Relaxed structures: Fm-3m Ar(100) on R-3c InBO3(10-14)

8 cells of Ar(100) on 3 of InBO3(10-14), with [011] along [20-2-1]; the film is strained by +3.8% and −0.8% in the plane and −2.2% along its normal. The learned potential PET-MAD placed the film on the substrate, for up to three pairs of terminations. DFT then relaxed up to 6 Å on each side of the interface, with the rest of the substrate held and the rest of the film rigid, and the same atoms of each slab alone.

The interface (Ar56B42In42O126), relaxed in r2SCAN+rVV10:
266
Lattice="0 7.5975 0 -14.5186 0 0 0 0 51.2" pbc="T T F"
O -11.331 1.444 6.835
O -6.491 1.444 6.835
O -1.652 1.444 6.835
O -12.871 5.245 6.835
O -8.031 5.245 6.835
O -3.192 5.245 6.835
O -13.436 2.351 7.53
O -8.597 2.351 7.53
O -3.757 2.351 7.53
O -10.764 6.149 7.529
O -5.925 6.149 7.529
O -1.085 6.149 7.529
B -12.037 2.333 7.556
B -7.197 2.333 7.556
B -2.358 2.333 7.556
B -12.163 6.133 7.556
B -7.323 6.133 7.556
B -2.484 6.133 7.556
In -9.735 0.481 7.721
In -4.896 0.481 7.721
In -0.056 0.481 7.721
In -14.465 4.28 7.72
In -9.626 4.28 7.72
In -4.786 4.28 7.72
O -11.394 3.273 8.392
O -6.555 3.273 8.392
O -1.715 3.273 8.392
O -12.806 7.07 8.395
O -7.966 7.07 8.395
O -3.127 7.07 8.395
O -10.375 0.775 9.737
O -5.536 0.775 9.737
O -0.696 0.775 9.737
O -13.824 4.572 9.736
O -8.985 4.572 9.736
O -4.145 4.572 9.736
O -13.144 1.676 10.467
B -9.678 1.67 10.51
O -8.304 1.676 10.467
B -4.839 1.67 10.51
O -3.465 1.676 10.467
B 0.001 1.67 10.51
In -12.077 3.561 10.469
In -7.237 3.561 10.469
In -2.398 3.561 10.469
O -11.055 5.474 10.468
B -9.681 5.469 10.509
O -6.215 5.474 10.468
B -4.841 5.469 10.509
O -1.376 5.474 10.468
B -0.002 5.469 10.509
In -12.123 7.36 10.468
In -7.283 7.36 10.468
In -2.444 7.36 10.468
O -10.362 2.56 11.299
O -5.523 2.56 11.299
O -0.683 2.56 11.299
O -13.839 6.361 11.297
O -8.999 6.361 11.297
O -4.16 6.361 11.297
O -11.41 0.087 12.512
O -6.57 0.087 12.512
O -1.731 0.087 12.512
O -12.788 3.886 12.512
O -7.948 3.886 12.512
O -3.109 3.886 12.512
O -13.477 0.965 13.321
B -12.099 0.965 13.321
O -8.637 0.965 13.321
B -7.259 0.965 13.321
O -3.798 0.965 13.321
B -2.42 0.965 13.321
In -9.679 2.864 13.321
In -4.84 2.864 13.321
In 0 2.864 13.321
B -12.099 4.764 13.321
O -10.721 4.764 13.321
B -7.259 4.764 13.321
O -5.881 4.764 13.321
B -2.42 4.764 13.321
O -1.042 4.764 13.321
In -9.679 6.663 13.321
In -4.84 6.663 13.321
In 0 6.663 13.321
O -11.41 1.843 14.129
O -6.57 1.843 14.129
O -1.731 1.843 14.129
O -12.788 5.641 14.129
O -7.948 5.641 14.129
O -3.109 5.641 14.129
O -13.83 3.17 15.352
O -8.99 3.17 15.352
O -4.151 3.17 15.352
O -10.368 6.969 15.352
O -5.529 6.969 15.352
O -0.689 6.969 15.352
O -13.141 0.249 16.16
B -9.679 0.249 16.16
O -8.301 0.249 16.16
B -4.84 0.249 16.16
O -3.462 0.249 16.16
B 0 0.249 16.16
In -12.099 2.148 16.16
In -7.259 2.148 16.16
In -2.42 2.148 16.16
O -11.057 4.048 16.16
B -9.679 4.048 16.16
O -6.217 4.048 16.16
B -4.84 4.048 16.16
O -1.378 4.048 16.16
B 0 4.048 16.16
In -12.099 5.947 16.16
In -7.259 5.947 16.16
In -2.42 5.947 16.16
O -10.368 1.127 16.969
O -5.529 1.127 16.969
O -0.689 1.127 16.969
O -13.83 4.925 16.969
O -8.99 4.925 16.969
O -4.151 4.925 16.969
O -12.788 2.454 18.191
O -7.948 2.454 18.191
O -3.109 2.454 18.191
O -11.41 6.253 18.191
O -6.57 6.253 18.191
O -1.731 6.253 18.191
In -9.679 1.432 19
In -4.84 1.432 19
In 0 1.432 19
B -12.099 3.332 19
O -10.721 3.332 19
B -7.259 3.332 19
O -5.881 3.332 19
B -2.42 3.332 19
O -1.042 3.332 19
In -9.679 5.231 19
In -4.84 5.231 19
In 0 5.231 19
O -13.477 7.13 19
B -12.099 7.13 19
O -8.637 7.13 19
B -7.259 7.13 19
O -3.798 7.13 19
B -2.42 7.13 19
O -11.41 0.41 19.808
O -6.57 0.41 19.808
O -1.731 0.41 19.808
O -12.788 4.209 19.808
O -7.948 4.209 19.808
O -3.109 4.209 19.808
O -13.834 1.736 21.022
O -8.995 1.735 21.022
O -4.156 1.736 21.022
O -10.363 5.534 21.022
O -5.522 5.536 21.022
O -0.683 5.534 21.023
B -9.68 2.625 21.812
B -4.84 2.626 21.813
O -1.376 2.622 21.848
B -0.001 2.627 21.811
B -14.517 6.424 21.812
B -9.678 6.425 21.811
O -8.303 6.42 21.848
B -4.838 6.425 21.814
In -12.121 0.734 21.857
In -7.279 0.734 21.858
In -2.442 0.735 21.857
O -11.055 2.619 21.852
O -6.216 2.62 21.851
In -12.076 4.533 21.857
In -7.237 4.534 21.857
In -2.399 4.533 21.858
O -13.141 6.418 21.853
O -3.462 6.419 21.851
O -13.824 3.522 22.589
O -8.986 3.523 22.588
O -4.147 3.522 22.591
O -10.372 7.32 22.589
O -5.531 7.32 22.591
O -0.692 7.322 22.588
O -12.803 1.014 23.926
O -7.969 1.019 23.923
O -3.128 1.018 23.919
O -11.393 4.813 23.927
O -6.55 4.817 23.919
O -1.708 4.819 23.923
In -0.048 0 24.605
In -14.467 3.797 24.606
In -9.629 3.799 24.605
In -4.792 3.796 24.613
In -9.729 7.596 24.605
In -4.886 7.595 24.613
B -12.16 1.95 24.767
O -10.758 1.93 24.796
O -5.919 1.926 24.791
O -1.077 1.931 24.778
B -7.319 1.953 24.76
B -2.478 1.952 24.756
O -13.438 5.729 24.797
B -12.036 5.749 24.768
O -8.6 5.73 24.778
O -3.759 5.725 24.791
B -7.199 5.751 24.757
B -2.359 5.752 24.76
O -12.865 2.842 25.485
O -3.179 2.844 25.477
O -8.017 2.854 25.475
O -11.331 6.641 25.486
O -6.499 6.642 25.479
O -1.661 6.653 25.474
Ar -4.206 0.331 27.653
Ar -5.439 4.14 27.674
Ar -0.562 0.879 28.004
Ar -9.101 4.657 28.004
Ar -7.947 0.731 28.104
Ar -1.683 4.507 28.069
Ar -11.531 0.989 28.191
Ar -12.638 4.783 28.182
Ar -2.77 2.358 30.916
Ar -6.836 6.136 30.889
Ar -3.237 6.203 30.925
Ar -6.379 2.397 30.96
Ar -13.664 2.494 30.989
Ar -10.011 2.522 31.007
Ar -14.122 6.327 30.989
Ar -10.467 6.301 30.965
Ar -12.053 0.546 33.591
Ar -8.423 0.546 33.591
Ar -4.793 0.546 33.591
Ar -1.164 0.546 33.591
Ar -12.053 4.345 33.591
Ar -8.423 4.345 33.591
Ar -4.793 4.345 33.591
Ar -1.164 4.345 33.591
Ar -13.867 2.445 36.121
Ar -10.238 2.445 36.121
Ar -6.608 2.445 36.121
Ar -2.978 2.445 36.121
Ar -13.867 6.244 36.121
Ar -10.238 6.244 36.121
Ar -6.608 6.244 36.121
Ar -2.978 6.244 36.121
Ar -12.053 0.546 38.651
Ar -8.423 0.546 38.651
Ar -4.793 0.546 38.651
Ar -1.164 0.546 38.651
Ar -12.053 4.345 38.651
Ar -8.423 4.345 38.651
Ar -4.793 4.345 38.651
Ar -1.164 4.345 38.651
Ar -13.891 2.437 41.31
Ar -10.262 2.437 41.31
Ar -6.632 2.437 41.31
Ar -3.002 2.437 41.31
Ar -13.891 6.236 41.31
Ar -10.262 6.236 41.31
Ar -6.632 6.236 41.31
Ar -3.002 6.236 41.31
Ar -12.099 0.539 43.998
Ar -8.47 0.539 43.998
Ar -4.84 0.539 43.998
Ar -1.21 0.539 43.998
Ar -12.099 4.338 43.998
Ar -8.47 4.338 43.998
Ar -4.84 4.338 43.998
Ar -1.21 4.338 43.998

The strained slab of Fm-3m Ar(100) alone (Ar56), relaxed in r2SCAN+rVV10:
56
Lattice="0 7.5975 0 -14.5186 0 0 0 0 28.8" pbc="T T F"
Ar -12.004 0.527 6.533
Ar -8.374 0.525 6.532
Ar -4.73 0.529 6.527
Ar -1.102 0.533 6.528
Ar -12.001 4.326 6.53
Ar -8.372 4.321 6.534
Ar -4.738 4.319 6.531
Ar -1.11 4.32 6.529
Ar -13.781 2.423 9.217
Ar -10.147 2.425 9.215
Ar -6.516 2.425 9.216
Ar -2.892 2.426 9.221
Ar -13.777 6.225 9.214
Ar -10.15 6.221 9.211
Ar -6.522 6.223 9.212
Ar -2.887 6.219 9.219
Ar -11.926 0.538 11.866
Ar -8.296 0.538 11.866
Ar -4.667 0.538 11.866
Ar -1.037 0.538 11.866
Ar -11.926 4.337 11.866
Ar -8.296 4.337 11.866
Ar -4.667 4.337 11.866
Ar -1.037 4.337 11.866
Ar -13.741 2.437 14.396
Ar -10.111 2.437 14.396
Ar -6.482 2.437 14.396
Ar -2.852 2.437 14.396
Ar -13.741 6.236 14.396
Ar -10.111 6.236 14.396
Ar -6.482 6.236 14.396
Ar -2.852 6.236 14.396
Ar -11.926 0.538 16.926
Ar -8.296 0.538 16.926
Ar -4.667 0.538 16.926
Ar -1.037 0.538 16.926
Ar -11.926 4.337 16.926
Ar -8.296 4.337 16.926
Ar -4.667 4.337 16.926
Ar -1.037 4.337 16.926
Ar -13.765 2.429 19.585
Ar -10.135 2.429 19.585
Ar -6.505 2.429 19.585
Ar -2.876 2.429 19.585
Ar -13.765 6.228 19.585
Ar -10.135 6.228 19.585
Ar -6.505 6.228 19.585
Ar -2.876 6.228 19.585
Ar -11.973 0.531 22.273
Ar -8.343 0.531 22.273
Ar -4.713 0.531 22.273
Ar -1.084 0.531 22.273
Ar -11.973 4.329 22.273
Ar -8.343 4.329 22.273
Ar -4.713 4.329 22.273
Ar -1.084 4.329 22.273
